Relaxed structures: amorphous SiO2/HfO2 with an oxide layer of 50% Ba and 50% Ho

Each slab has the added oxide between SiO2 below and HfO2 above. Learned potentials melted, quenched and relaxed it. DFT then relaxed only its middle, for up to 12 steps.

A slab (Ba4Hf24Ho4O106Si24), relaxed in r2SCAN:
162
Lattice="10.5 0 0 0 10.5 0 0 0 30" pbc="T T F"
O 6.974 1.133 5.451
O 4.211 0.313 5.632
O 9.504 0.503 5.641
O 8.792 3.213 5.641
O 1.548 0.157 5.676
Si 8.408 1.641 6.04
O 10.424 8.464 6.169
Si 5.689 0.572 6.302
Si 2.854 0.858 6.348
O 9.564 5.928 6.289
Si 0.152 10.073 6.335
O 3.076 2.492 6.423
Si 8.686 4.574 6.586
O 7.142 5.053 6.568
O 6.045 9.573 6.796
Si 9.586 7.378 7.066
O 4.683 4.481 7.185
O 8.088 7.968 7.166
O 5.433 1.809 7.339
Si 4.251 2.934 7.484
Si 5.97 5.375 7.632
O 8.391 1.663 7.675
O 5.741 6.997 7.711
Si 6.633 8.383 7.709
O 2.651 0.529 7.958
O 0.504 2.255 8.013
O 0.215 10.229 7.97
O 9.149 4.119 8.08
Si 9.465 2.589 8.477
Si 1.196 0.878 8.592
O 10.138 7.206 8.6
O 3.826 2.789 9.024
O 6.43 4.784 9.068
O 6.766 9.087 9.151
O 9.44 2.095 10.01
Si 10.446 6.995 10.142
O 1.262 0.964 10.189
O 1.222 6.016 10.153
Si 3.969 3.075 10.608
Si 6.615 4.432 10.617
Si 6.57 9.325 10.715
O 0.09 8.44 10.862
O 5.499 3.391 11.034
O 3.117 4.384 10.962
O 9.264 6.272 10.98
Si 0.019 1.54 11.114
O 8.101 3.905 11.067
O 5.909 0.249 11.179
Si 2.281 5.716 11.334
O 3.169 7.09 11.334
O 5.534 8.222 11.321
O 8.001 9.092 11.427
O 3.701 1.775 11.561
O 6.766 5.751 11.627
O 9.912 0.26 11.878
Si 8.375 5.3 11.878
Si 9.593 9.193 11.937
Si 4.602 0.541 12.116
Si 4.096 8.141 12.148
O 3.607 9.739 12.095
O 0.477 2.61 12.19
O 1.52 5.49 12.722
O 8.768 5.255 13.426
O 9.709 8.502 13.362
O 4.242 7.699 13.649
Ba 6.975 7.741 13.557
O 5.01 0.85 13.691
Ho 0.321 4.013 13.774
Ba 1.389 7.407 14.33
Ba 2.377 1.049 14.736
O 9.844 0.802 14.816
O 7.192 1.802 14.874
Si 5.948 0.755 15.095
O 1.798 3.335 15.088
O 6.56 9.77 15.21
Si 8.723 1.741 15.494
O 9.284 3.278 15.578
O 0.175 5.517 15.727
Ho 8.538 5.43 15.802
O 6.729 6.792 15.821
O 1.909 9.018 16.316
O 5.019 1.084 16.403
Ho 10.239 9.964 16.519
O 8.782 8.382 16.601
Hf 6.846 8.542 16.841
Ho 0.828 3.645 16.948
O 4.605 8.407 16.865
O 8.589 1.038 16.966
O 1.236 1.314 17.02
Si 3.135 8.795 17.351
Ba 4.951 5.712 17.457
O 7.675 5.086 17.72
O 2.481 4.695 18.295
O 3.187 10.107 18.353
O 6.714 10.099 18.394
O 2.79 7.642 18.52
Hf 5.013 0.936 18.555
O 10.264 5.002 18.716
O 6.851 7.498 18.696
O 10.203 10.277 18.707
O 3.31 2.118 18.828
O 6.631 2.203 18.797
O 10.2 2.362 18.814
O 10.235 7.489 18.895
Hf 1.46 1.041 19
Hf 8.431 1.038 19.011
Hf 8.522 6.248 19.087
Hf 1.378 6.186 19.206
O 4.983 4.669 19.821
Hf 3.236 3.623 20.212
Hf 6.615 8.837 20.238
O 4.922 10.132 20.186
Hf 6.567 3.552 20.33
Hf 10.165 3.67 20.34
Hf 3.264 8.857 20.324
Hf 10.183 8.932 20.301
O 8.297 4.789 20.436
O 1.528 10.021 20.405
O 8.366 10.039 20.395
O 1.432 2.308 20.686
O 8.453 2.276 20.719
O 1.48 4.831 20.67
O 4.927 2.35 20.823
O 1.517 7.528 20.787
O 8.418 7.551 20.771
O 4.898 7.653 20.759
O 3.178 3.464 22.412
O 6.69 3.462 22.415
O 10.186 3.464 22.415
O 3.182 8.711 22.407
O 6.69 8.712 22.409
O 10.185 8.712 22.408
O 3.18 0.935 22.607
O 6.686 0.934 22.604
O 10.183 0.936 22.61
O 3.184 6.184 22.608
O 6.682 6.182 22.603
O 10.182 6.183 22.608
Hf 4.933 2.049 22.891
Hf 1.432 2.051 22.898
Hf 8.435 2.053 22.896
Hf 1.432 7.298 22.889
Hf 4.934 7.299 22.892
Hf 8.433 7.3 22.89
Hf 3.181 4.712 23.999
Hf 6.683 4.715 23.998
Hf 10.182 4.713 24.001
Hf 3.182 9.96 23.994
Hf 6.685 9.963 23.994
Hf 10.183 9.96 23.995
O 1.432 0.606 24.425
O 4.934 0.608 24.417
O 8.432 0.61 24.424
O 1.435 3.416 24.375
O 4.93 3.417 24.363
O 8.438 3.418 24.373
O 1.431 5.86 24.422
O 4.934 5.86 24.425
O 8.429 5.861 24.422
O 1.435 8.663 24.364
O 4.934 8.667 24.363
O 8.436 8.666 24.365

A slab (Ba4Hf24Ho4O106Si24), relaxed in r2SCAN:
162
Lattice="10.5 0 0 0 10.5 0 0 0 30" pbc="T T F"
O 3.003 5.303 5.491
O 2.218 7.992 5.525
O 0.328 6.162 5.724
O 0.389 10.054 5.761
O 3.948 2.685 6.045
Si 1.937 6.441 6.029
O 3.007 0.001 6.054
O 8.006 0.011 6.182
Si 4.059 4.326 6.337
O 5.602 4.932 6.271
O 9.13 8.247 6.25
Si 1.809 9.397 6.287
O 8.254 5.712 6.489
Si 9.46 9.825 6.545
Si 9.542 6.713 6.602
Si 3.913 1.186 6.764
O 5.473 0.71 6.92
Si 6.841 5.403 7.269
Si 6.946 0.243 7.426
O 2.064 6.485 7.654
O 3.537 4.511 7.818
O 1.465 8.93 7.849
O 9.767 10.467 8.035
O 6.519 6.773 8.092
O 10.076 6.903 8.129
O 3.166 1.264 8.209
O 7.048 4.171 8.324
O 6.835 9.361 8.296
O 7.665 1.368 8.377
Si 1.074 7.456 8.49
Si 2.438 5.046 8.813
O 0.946 4.52 8.907
Si 9.141 1.09 9.051
Si 6.793 7.977 9.151
O 10.055 2.446 9.287
Si 3.331 0.838 9.785
O 3.307 9.699 9.834
O 5.374 8.063 9.918
Si 10.376 3.819 9.997
Si 7.311 4.474 10.036
O 1.319 7.423 10.041
O 8.962 4.556 10.13
O 3 5.562 10.201
O 8.049 7.886 10.157
O 9.135 0.085 10.265
O 4.845 1.252 10.29
O 2.035 1.378 10.597
O 6.893 5.846 10.82
Si 4.324 8.876 10.777
O 6.453 3.402 10.905
Si 2.248 6.695 11.179
O 0.75 3.555 11.32
Si 7.766 7.069 11.6
O 3.475 7.716 11.579
Si 5.722 0.779 11.657
O 7.321 0.567 11.824
Si 1.079 1.97 11.84
Si 8.963 0.234 11.854
O 4.91 9.873 11.891
O 10.03 1.48 12.082
O 1.458 6.328 12.467
O 6.855 8.085 12.479
Si 6.112 3.394 12.576
O 8.92 6.51 12.56
O 9.456 9.501 12.69
O 5.414 1.895 12.773
O 1.87 1.982 13.186
O 4.876 4.296 13.194
O 7.472 3.698 13.3
Ho 10.479 7.871 13.698
Ho 3.956 7.503 13.848
Ba 1.036 4.223 14.215
Si 6.675 8.247 14.171
O 2.098 8.441 14.269
O 5.321 9.114 14.359
O 6.197 6.718 14.481
Ho 7.979 5.331 14.654
Si 4.482 4.395 14.821
Ba 3.248 0.423 14.901
O 3.528 5.706 14.909
O 7.974 8.639 15.039
O 10.018 6.541 15.307
O 3.541 3.185 15.412
O 9.252 3.782 15.692
O 5.876 4.369 15.671
Ba 2.019 7.28 16.732
O 1.276 4.617 16.759
Ba 8.078 1.741 16.889
O 7.948 5.809 16.857
O 0.093 9.278 16.958
O 3.967 9.701 16.969
O 1.598 1.527 17.096
Ho 8.762 7.97 17.052
Hf 2.664 3.233 17.332
Hf 9.843 4.895 17.265
Hf 6.07 5.165 17.577
O 4.02 4.887 17.919
O 10.177 6.688 18.246
Hf 0.86 10.496 18.285
O 3.922 1.988 18.365
O 6.086 6.952 18.354
O 6.393 0.974 18.622
O 6.756 3.715 18.644
Hf 4.63 10.484 18.576
O 9.754 0.992 18.717
O 9.581 3.749 18.818
O 3.003 7.201 18.953
O 8.281 8.489 19.193
O 2.046 3.708 19.337
O 2.718 10.417 19.414
Hf 3.319 5.331 19.82
O 0.758 8.973 19.818
O 4.872 8.998 19.982
Hf 6.206 2.425 20.095
Hf 9.915 7.435 20.111
Hf 6.492 7.69 20.1
Hf 3.011 2.135 20.24
Hf 9.856 2.359 20.16
Hf 2.748 8.487 20.333
O 4.464 3.694 20.418
O 4.729 1.129 20.743
O 1.107 1.468 20.703
O 8.072 1.749 20.714
O 4.768 6.426 20.748
O 1.292 6.492 20.724
O 8.156 6.507 20.743
O 2.919 7.77 22.339
O 6.423 7.773 22.338
O 9.926 7.77 22.336
O 2.919 2.522 22.355
O 6.416 2.523 22.352
O 9.917 2.524 22.352
O 2.922 5.24 22.538
O 6.421 5.244 22.531
O 9.921 5.243 22.536
O 2.921 10.495 22.543
O 6.419 10.497 22.547
O 9.922 10.497 22.54
Hf 1.171 1.111 22.834
Hf 4.67 1.112 22.839
Hf 8.171 1.112 22.836
Hf 1.172 6.358 22.819
Hf 4.671 6.359 22.817
Hf 8.171 6.361 22.817
Hf 2.921 3.775 23.937
Hf 6.42 3.779 23.932
Hf 9.919 3.776 23.934
Hf 2.92 9.019 23.927
Hf 6.421 9.021 23.928
Hf 9.923 9.02 23.924
O 1.166 2.477 24.309
O 4.672 2.48 24.312
O 8.168 2.482 24.308
O 1.171 7.722 24.295
O 4.674 7.727 24.29
O 8.174 7.728 24.29
O 1.171 4.92 24.352
O 4.672 4.925 24.353
O 8.168 4.926 24.351
O 1.171 10.164 24.356
O 4.667 10.168 24.361
O 8.174 10.168 24.357

A slab (Ba4Hf24Ho4O106Si24), relaxed in r2SCAN:
162
Lattice="10.5 0 0 0 10.5 0 0 0 29" pbc="T T F"
O 7.656 1.917 5.239
O 2.867 2.865 5.203
O 5.545 3.432 5.17
O 0.218 3.483 5.165
O 0.972 0.906 5.301
O 0.403 8.743 5.359
O 8.999 10.304 5.358
O 10.279 6.094 5.476
O 8.203 4.44 5.574
Si 1.363 2.436 5.692
Si 7.058 3.302 5.787
Si 9.795 4.607 5.926
O 2.228 7.192 5.888
Si 0.024 10.211 5.88
Si 4.264 2.882 6.049
Si 7.805 0.562 6.103
Si 0.621 7.326 6.099
O 6.435 10.212 6.099
O 4.045 9.175 6.348
O 4.459 1.349 6.578
Si 3.308 7.849 6.897
Si 5.028 10.358 6.881
O 4.31 6.599 7.187
O 1.403 2.57 7.313
O 4.238 3.925 7.307
O 6.815 3.069 7.357
O 10.083 4.404 7.537
O 0.079 10.281 7.517
O 8.265 0.832 7.648
O 2.075 5.135 7.718
O 0.199 7.421 7.683
Si 3.682 5.298 7.94
Si 1.043 3.939 8.113
O 2.537 8.238 8.286
O 5.268 10.115 8.461
Si 9.358 0.05 8.57
Si 1.108 7.912 8.889
O 8.748 9.111 8.927
Si 6.78 3.116 9.033
O 6.809 4.7 9.361
O 3.894 5.609 9.531
O 5.428 2.403 9.614
O 1.059 3.919 9.687
O 9.931 0.742 9.845
O 8.104 2.544 9.849
O 7.795 7.03 9.955
Si 5.154 9.625 9.984
O 4.491 8.163 10.134
Si 8 8.577 10.25
O 0.8 8.01 10.38
O 6.663 9.436 10.526
O 2.825 2.308 10.645
Si 7.188 5.67 10.594
Si 9.2 1.825 10.819
Si 4.318 6.642 10.758
O 4.435 0.27 10.861
Si 4.442 1.948 10.905
Si 1.479 3.138 11.048
O 5.79 6.116 11.307
O 0.045 2.458 11.403
O 8.278 5.042 11.578
O 8.854 8.922 11.578
O 8.47 1.063 12.036
O 3.43 6.731 12.062
O 4.923 2.551 12.27
O 1.683 4.095 12.325
Ho 0.489 8.056 12.713
Si 8.553 10.087 12.746
Si 8.733 5.262 13.174
O 9.644 6.587 13.314
O 9.714 3.981 13.519
Ba 4.112 4.498 13.644
O 9.86 9.763 13.641
O 7.226 9.912 13.612
Ba 4.836 8.576 13.672
Si 0.844 3.784 13.803
O 7.339 5.177 13.97
O 1.218 2.311 14.219
O 1.763 8.207 14.385
O 1.478 4.953 14.714
Ba 7.826 2.574 15.117
O 6.349 7.842 15.404
Ba 1.12 0.219 15.548
Ho 8.134 9.2 15.596
Ho 1.015 6.697 15.862
O 5.146 4.418 16.027
Ho 6.88 5.858 16.049
O 9.123 0.641 16.111
O 8.784 4.546 16.219
O 9.612 7.817 16.173
O 2.636 6.723 17.385
O 2.994 2.455 17.73
O 8.068 9.456 17.819
O 2.866 9.709 17.782
O 5.497 2.388 17.9
O 8.142 2.54 17.872
O 0.162 2.577 17.892
Hf 4.363 4.112 17.887
O 0.129 6.064 17.916
O 5.304 6.184 17.95
O 8.018 6.257 17.917
O 5.35 9.622 17.924
O 0.145 9.63 17.976
Hf 9.32 4.296 18.085
Hf 9.324 0.845 18.162
Hf 4.066 7.931 18.228
Hf 9.356 7.84 18.276
Hf 4.114 0.821 18.369
O 2.71 4.501 19.147
Hf 1.542 2.678 19.342
Hf 6.829 2.572 19.447
Hf 1.547 6.133 19.37
Hf 6.762 9.551 19.44
Hf 1.51 9.655 19.444
Hf 6.718 6.126 19.473
O 7.903 0.771 19.64
O 7.908 4.367 19.592
O 2.674 0.89 19.745
O 5.393 4.27 19.75
O 2.714 7.88 19.697
O 7.912 7.865 19.789
O 5.396 0.825 19.935
O 0.164 0.877 19.86
O 0.248 4.357 19.868
O 0.183 7.849 19.867
O 5.37 7.869 19.884
O 1.31 2.602 21.549
O 6.559 2.601 21.547
O 6.561 6.104 21.55
O 1.31 9.602 21.549
O 1.311 6.103 21.55
O 6.561 9.602 21.55
O 4.032 2.6 21.744
O 9.282 2.6 21.743
O 4.031 6.098 21.745
O 9.283 6.099 21.745
O 4.033 9.598 21.745
O 9.282 9.599 21.745
Hf 5.145 0.849 22.032
Hf 10.396 0.849 22.032
Hf 5.146 4.349 22.033
Hf 10.397 4.348 22.033
Hf 5.147 7.849 22.034
Hf 10.396 7.85 22.033
Hf 2.56 2.598 23.133
Hf 7.809 2.598 23.133
Hf 2.56 6.097 23.135
Hf 7.811 6.097 23.134
Hf 2.561 9.596 23.134
Hf 7.81 9.597 23.133
O 1.264 0.851 23.506
O 6.514 0.853 23.506
O 1.264 4.351 23.507
O 6.515 4.351 23.505
O 1.264 7.853 23.509
O 6.513 7.852 23.508
O 3.706 0.847 23.555
O 8.956 0.847 23.556
O 3.706 4.348 23.558
O 8.956 4.347 23.557
O 3.705 7.845 23.558
O 8.955 7.847 23.557

A slab (Ba4Hf24Ho4O106Si24), relaxed in r2SCAN:
162
Lattice="10.5 0 0 0 10.5 0 0 0 29" pbc="T T F"
O 1.528 5.65 5.011
O 10.086 7.745 5.111
O 2.357 2.89 5.213
O 7.409 8.107 5.199
O 4.692 8.739 5.152
O 2.846 0.21 5.26
O 0.362 1.265 5.287
O 3.949 4.829 5.636
O 2.122 8.178 5.631
Si 0.961 7.053 5.693
O 8.904 10.155 5.68
Si 1.901 1.433 5.775
Si 2.369 4.428 5.766
Si 8.849 8.543 5.832
O 8.444 2.309 5.912
O 6.804 4.389 5.925
Si 3.306 9.261 5.859
Si 5.981 8.136 5.963
Si 9.491 1.085 6.132
Si 5.364 5.053 6.406
O 5.612 6.641 6.446
Si 8.04 3.655 6.736
O 9.398 4.539 6.987
O 1.598 4.3 7.222
O 0.579 6.617 7.21
O 6.166 9.104 7.27
O 1.927 1.31 7.407
O 8.875 8.168 7.406
O 3.611 9.394 7.458
O 9.86 1.13 7.719
Si 0.256 5.11 7.725
O 5.057 4.369 7.837
O 7.438 3.297 8.213
Si 4.966 9.235 8.349
Si 0.757 1.27 8.524
Si 9.339 7.32 8.831
Si 6.07 3.707 8.984
O 9.96 5.748 9.026
O 0.054 8.308 9.207
O 4.987 0.115 9.256
O 0.813 2.597 9.427
O 5.091 2.585 9.492
O 5.011 8.105 9.48
O 0.981 0.064 9.561
O 8.115 7.555 9.824
O 2.532 8.445 10.108
Si 1.063 9.053 10.175
Ba 7.985 10.098 10.22
Si 4.583 1.316 10.335
O 6.854 4.27 10.337
O 3.015 1.716 10.717
Si 3.89 7.78 10.709
Si 1.565 2.474 10.897
O 4.128 6.275 11.01
O 1.512 4.015 11.398
O 9.313 4.628 11.357
Si 7.961 3.794 11.509
O 5.541 1.11 11.601
O 8.454 2.234 11.596
O 0.483 6.473 11.742
O 0.437 9.034 11.661
Ba 6.551 6.584 11.825
O 0.571 1.619 11.854
Si 0.285 4.904 12.027
O 4.299 8.753 12.015
O 8.944 0.066 12.601
Si 9.632 1.51 12.626
Si 10.429 7.771 12.584
O 7.119 4.099 12.844
O 8.838 7.787 12.92
Ho 6.035 2.243 13.348
O 0.173 4.535 13.592
Si 4.437 8.449 13.641
O 3.898 6.94 13.889
O 4.103 2.671 14.014
O 0.696 7.71 13.984
O 6.036 8.527 13.963
O 9.834 2.084 14.106
Ho 7.951 9.514 14.232
O 3.496 9.24 14.747
O 6.803 0.869 14.785
Hf 0.701 3.265 15.091
Hf 2.311 7.269 15.115
O 1.942 1.354 15.164
Si 3.383 2.157 15.328
Ba 9.393 6.193 15.516
O 1.509 5.448 15.567
O 8.608 8.563 15.978
O 2.713 3.382 16.18
O 4.296 1.213 16.261
O 1.396 8.579 16.4
O 6.672 3.409 16.478
O 10.079 3.679 16.576
Hf 2.474 10.182 16.552
Hf 6.348 1.497 16.694
O 3.464 6.735 16.746
Ba 5.885 7.941 16.853
Hf 2.655 5.072 17.278
O 7.817 0.446 17.563
Ho 9.434 9.354 17.834
O 3.975 9.65 17.784
O 1.032 0.241 17.881
O 8.042 5.551 18.093
O 4.536 4.846 18.242
O 0.927 5.557 18.205
Hf 6.494 4.015 18.422
O 5.885 2.128 18.622
Hf 9.867 4.069 18.612
O 7.709 8.35 18.676
O 0.699 2.805 19.236
O 8.23 3.097 19.162
O 5.325 7.689 19.331
O 10.011 7.759 19.361
Ho 7.554 1.045 19.695
Hf 8.143 6.791 19.709
Hf 4.229 9.356 19.71
Hf 0.916 0.946 19.758
O 2.811 7.703 19.817
Hf 4.353 6.098 19.889
Hf 1.092 6.683 19.907
O 9.636 0.118 20.07
O 6.245 5.242 20.233
O 2.566 5.178 20.303
O 9.722 5.338 20.273
O 5.931 10.249 20.328
O 2.594 10.457 20.317
O 0.862 1.211 21.948
O 7.865 1.212 21.949
O 0.865 6.459 21.947
O 4.364 6.46 21.945
O 7.863 6.462 21.947
O 4.363 1.21 21.95
O 0.867 3.933 22.144
O 4.365 3.933 22.145
O 7.865 3.935 22.143
O 0.87 9.184 22.145
O 4.366 9.183 22.145
O 7.865 9.185 22.144
Hf 2.616 5.048 22.432
Hf 6.116 5.048 22.431
Hf 9.616 5.048 22.43
Hf 2.618 10.298 22.435
Hf 6.116 10.299 22.434
Hf 9.617 10.298 22.432
Hf 0.866 2.462 23.533
Hf 4.366 2.463 23.534
Hf 7.866 2.463 23.532
Hf 0.867 7.712 23.532
Hf 4.365 7.71 23.532
Hf 7.865 7.712 23.532
O 2.614 1.17 23.904
O 6.115 1.17 23.904
O 9.616 1.166 23.905
O 2.618 6.419 23.901
O 6.114 6.419 23.902
O 9.614 6.416 23.902
O 2.616 3.611 23.962
O 6.116 3.61 23.959
O 9.616 3.607 23.955
O 2.616 8.86 23.963
O 6.115 8.859 23.96
O 9.616 8.856 23.955

A slab (Ba4Hf24Ho4O106Si24), relaxed in r2SCAN:
162
Lattice="10.5 0 0 0 10.5 0 0 0 30" pbc="T T F"
O 2.196 9.582 5.484
O 3.457 1.497 5.624
O 4.907 9.695 5.643
O 2.229 6.995 5.769
O 3.56 4.339 5.867
O 10.252 8.343 6
Si 3.481 10.419 6.055
Si 1.383 8.343 6.203
O 7.583 8.795 6.254
Si 2.72 5.62 6.533
Si 3.714 2.834 6.553
Si 6.082 9.27 6.719
O 9.355 0.16 6.84
O 10.402 2.577 6.764
O 1.267 4.969 6.854
Si 9.071 9.065 6.911
O 5.261 2.635 7.074
O 6.335 0.138 7.535
Si 0.986 3.529 7.528
Si 9.438 1.567 7.62
O 5.471 8.047 7.583
O 2.467 2.821 7.65
O 3.37 10.364 7.695
O 7.912 2.169 7.773
O 3.667 6.087 7.78
O 1.453 8.596 7.809
Si 6.341 1.71 7.89
O 9.073 8.654 8.499
Si 4.519 7.212 8.592
Si 2.511 9.425 8.713
O 0.241 3.894 8.901
O 10.253 1.353 9.014
O 9.43 6.233 9.24
O 3.45 8.221 9.303
O 5.985 1.728 9.488
O 5.254 6.319 9.721
Si 8.899 7.665 9.742
O 1.622 10.2 9.776
Si 10.261 5.009 9.986
O 7.314 7.784 10.064
Si 0.471 0.738 10.329
O 4.21 0.094 10.726
O 9.027 4.289 10.834
O 1.04 5.44 10.829
Si 5.6 0.975 10.85
Si 6.224 6.944 10.868
O 9.656 0.025 10.982
O 9.593 7.976 11.186
O 1.186 1.609 11.478
O 6.927 5.796 11.749
O 5.184 7.881 11.72
O 6.305 10.211 11.658
Ba 2.608 3.516 11.899
Si 4.807 9.485 11.894
O 5.57 2.167 11.975
Si 9.927 9.337 12.031
Si 8.193 4.802 12.111
O 0.976 9.293 12.398
Ba 2.09 7.173 12.477
O 7.51 3.622 12.954
O 9.213 5.523 13.1
O 3.746 9.54 13.07
Si 6.576 2.359 13.269
O 9.153 9.642 13.414
Ho 1.95 0.355 13.615
O 7.494 1.102 13.602
O 1.387 4.865 13.671
Si 10.425 5.349 14.193
O 3.198 2.066 14.296
Si 8.74 0.418 14.376
O 9.932 1.555 14.569
O 5.694 2.717 14.553
O 0.086 6.831 14.752
Si 4.448 1.897 15.34
O 9.895 4.209 15.264
O 1.356 9.865 15.308
O 4.734 0.343 15.732
O 8.391 10.191 15.742
Si 9.954 2.64 15.879
Ho 10.125 8.475 16.121
Ba 7.193 4.805 16.345
Ba 2.34 4.693 16.416
O 8.537 2.527 16.648
O 0.856 2.505 16.659
O 4.383 2.825 16.661
Ho 2.974 9.468 16.744
Ho 6.499 9.519 16.718
O 8.085 7.662 16.775
O 1.494 7.73 16.935
O 4.746 8.153 16.858
O 2.933 0.797 18.298
O 6.44 0.806 18.274
O 9.944 0.909 18.531
O 6.488 3.405 18.514
O 3.031 6.126 18.513
O 6.44 6.128 18.46
O 10 6.183 18.532
O 9.986 8.716 18.491
O 2.862 3.394 18.64
Hf 4.679 2.181 18.693
O 9.944 3.433 18.7
O 6.528 8.693 18.711
Hf 1.129 2.127 18.828
Hf 8.251 2.126 18.796
Hf 8.262 7.367 18.824
O 2.985 8.678 18.788
Hf 1.223 7.37 18.904
Hf 4.738 7.383 18.865
Hf 2.985 4.774 20.139
Hf 6.462 4.758 20.098
Hf 9.971 4.802 20.136
Hf 9.95 10.028 20.076
Hf 6.447 10.098 20.14
O 4.706 0.723 20.196
Hf 2.966 10.117 20.154
O 1.232 0.681 20.291
O 8.164 0.68 20.273
O 1.255 5.88 20.349
O 8.19 5.884 20.289
O 4.742 5.903 20.358
O 4.722 3.355 20.458
O 8.163 3.351 20.534
O 8.289 8.639 20.528
O 1.2 3.353 20.567
O 1.149 8.657 20.551
O 4.76 8.659 20.557
O 2.963 4.527 22.233
O 6.466 4.529 22.232
O 9.964 4.529 22.232
O 2.961 9.776 22.213
O 6.463 9.776 22.215
O 9.964 9.777 22.214
O 2.968 2.003 22.422
O 6.467 2.005 22.424
O 9.966 2.006 22.423
O 2.966 7.251 22.416
O 6.465 7.25 22.415
O 9.964 7.25 22.415
Hf 1.217 3.119 22.718
Hf 4.716 3.119 22.719
Hf 8.216 3.121 22.718
Hf 1.215 8.368 22.698
Hf 4.716 8.367 22.698
Hf 8.216 8.366 22.698
Hf 2.966 0.529 23.801
Hf 6.467 0.531 23.803
Hf 9.966 0.531 23.801
Hf 2.965 5.788 23.812
Hf 6.465 5.787 23.813
Hf 9.965 5.787 23.811
O 1.217 1.681 24.238
O 4.718 1.68 24.24
O 8.216 1.679 24.24
O 1.213 4.495 24.187
O 4.715 4.495 24.187
O 8.214 4.495 24.187
O 1.214 6.937 24.232
O 4.715 6.937 24.233
O 8.215 6.936 24.233
O 1.216 9.742 24.166
O 4.714 9.742 24.165
O 8.218 9.74 24.166

A slab (Ba4Hf24Ho4O106Si24), relaxed in r2SCAN:
162
Lattice="10.5 0 0 0 10.5 0 0 0 30" pbc="T T F"
O 2.8 1.732 5.482
O 3.78 4.45 5.575
O 2.109 9.531 5.715
O 5.702 6.305 5.83
O 2.849 6.98 5.907
Si 4.111 5.93 6.226
Si 3.501 2.99 6.264
O 8.087 7.658 6.301
Si 2.239 0.499 6.413
O 0.204 7.961 6.613
Si 1.842 8.138 6.556
O 8.111 5.045 6.703
Si 7.133 6.383 6.702
O 0.777 1.049 6.839
O 4.866 2.257 6.754
O 9.102 10.183 6.818
O 8.94 2.442 7.127
Si 9.228 8.556 7.07
Si 9.775 1.052 7.427
O 2.535 3.349 7.529
O 3.264 0.193 7.694
Si 8.142 3.76 7.728
O 4.159 5.885 7.85
O 6.579 3.515 8.006
O 2.259 8.384 8.125
Si 5.511 2.351 8.229
O 6.653 6.576 8.245
O 4.837 8.443 8.258
Si 3.508 9.333 8.588
Si 5.133 6.892 8.693
O 8.918 8.432 8.661
O 6.283 1.079 8.874
O 9.939 0.973 9.047
Si 2.794 3.078 9.098
O 8.663 4.085 9.239
O 4.367 2.756 9.297
O 1.951 1.738 9.526
O 2.316 4.26 10.081
O 3.607 9.814 10.1
Si 0.505 1.464 10.191
Si 8.456 8.603 10.2
O 4.94 6.779 10.294
Si 6.894 0.883 10.355
O 7.815 10.079 10.425
O 6.377 4.359 10.648
Si 7.862 3.846 10.675
O 7.781 2.131 10.872
O 7.344 7.616 10.879
O 0.255 2.869 11.024
O 9.816 8.408 11.018
O 0.41 0.338 11.338
O 5.599 0.729 11.334
Si 1.348 4.08 11.385
Si 5.858 7.36 11.518
Si 4.408 10.111 11.458
Si 0.323 9.294 11.938
O 8.603 4.261 12.046
O 0.791 5.42 11.98
O 5.127 8.765 11.99
O 1.69 8.607 12.197
O 3.352 0.246 12.473
O 2.351 3.443 12.577
Ba 5.112 3.878 12.586
O 5.827 6.512 12.887
Ba 9.079 1.704 13.278
O 9.887 9.597 13.285
Ho 9.73 5.406 13.499
Si 3.164 0.508 14.045
Ba 2.642 7.418 14.02
Si 1.772 3.137 14.09
O 0.242 3.591 14.22
O 1.841 1.502 14.275
O 4.447 1.462 14.389
O 6.773 2.638 14.38
O 0.054 7.276 14.363
Si 9.801 8.659 14.664
Ho 6.644 6.892 14.974
O 2.983 9.784 15.02
O 8.148 5.38 15.063
O 8.229 8.395 15.056
O 6.684 0.142 15.232
Si 5.882 1.498 15.155
O 2.786 3.784 15.165
O 5.428 5.042 15.867
O 10.258 9.659 15.853
Ho 7.375 3.768 16.213
O 5.598 2.206 16.613
O 5.554 7.773 16.624
Ho 8.235 10.164 16.633
O 8.799 2.006 16.653
Hf 3.727 4.654 16.686
O 2.358 6.145 16.659
Ba 1.708 0.631 16.972
O 10.009 0.218 18.333
O 3.781 3.392 18.33
O 7.701 8.637 18.294
O 3.999 0.569 18.402
O 7.231 3.308 18.395
Hf 5.683 7.279 18.416
O 7.195 0.693 18.498
O 0.036 5.747 18.459
O 4.093 5.895 18.455
O 7.324 6.029 18.525
Hf 1.969 6.801 18.47
Hf 5.472 1.922 18.667
Hf 9.022 2.008 18.674
O 0.398 2.881 18.819
O 0.464 8.194 18.894
O 3.153 8.316 18.931
Hf 9.091 7.185 18.98
O 5.591 8.677 19.876
Hf 0.106 4.429 19.974
Hf 7.227 4.55 20.012
Hf 4.005 4.604 20.018
Hf 7.274 9.813 19.996
Hf 0.076 9.857 20.032
Hf 3.826 9.884 19.951
O 5.515 3.315 20.24
O 2.036 5.505 20.239
O 8.887 3.389 20.276
O 1.934 0.179 20.408
O 8.94 8.585 20.416
O 5.534 0.637 20.502
O 8.957 0.67 20.528
O 5.537 5.873 20.512
O 8.986 5.877 20.525
O 0.242 4.656 22.156
O 3.742 4.655 22.153
O 7.242 4.654 22.155
O 0.241 9.906 22.152
O 3.743 9.904 22.153
O 7.242 9.905 22.154
O 3.742 1.931 22.349
O 0.243 7.184 22.347
O 0.242 1.932 22.35
O 7.243 1.932 22.351
O 3.742 7.182 22.351
O 7.244 7.181 22.35
Hf 1.991 0.819 22.635
Hf 5.492 0.819 22.638
Hf 8.991 0.82 22.637
Hf 1.992 6.069 22.638
Hf 5.492 6.069 22.638
Hf 8.993 6.069 22.638
Hf 0.243 3.405 23.738
Hf 3.743 3.405 23.736
Hf 7.242 3.406 23.738
Hf 0.243 8.654 23.736
Hf 3.743 8.655 23.738
Hf 7.244 8.654 23.737
O 1.995 4.699 24.11
O 5.488 4.7 24.111
O 8.989 4.701 24.112
O 1.99 9.95 24.109
O 5.492 9.949 24.111
O 8.991 9.949 24.11
O 1.991 2.258 24.161
O 5.492 2.259 24.162
O 8.993 2.26 24.163
O 1.991 7.509 24.163
O 5.493 7.509 24.163
O 8.995 7.508 24.163
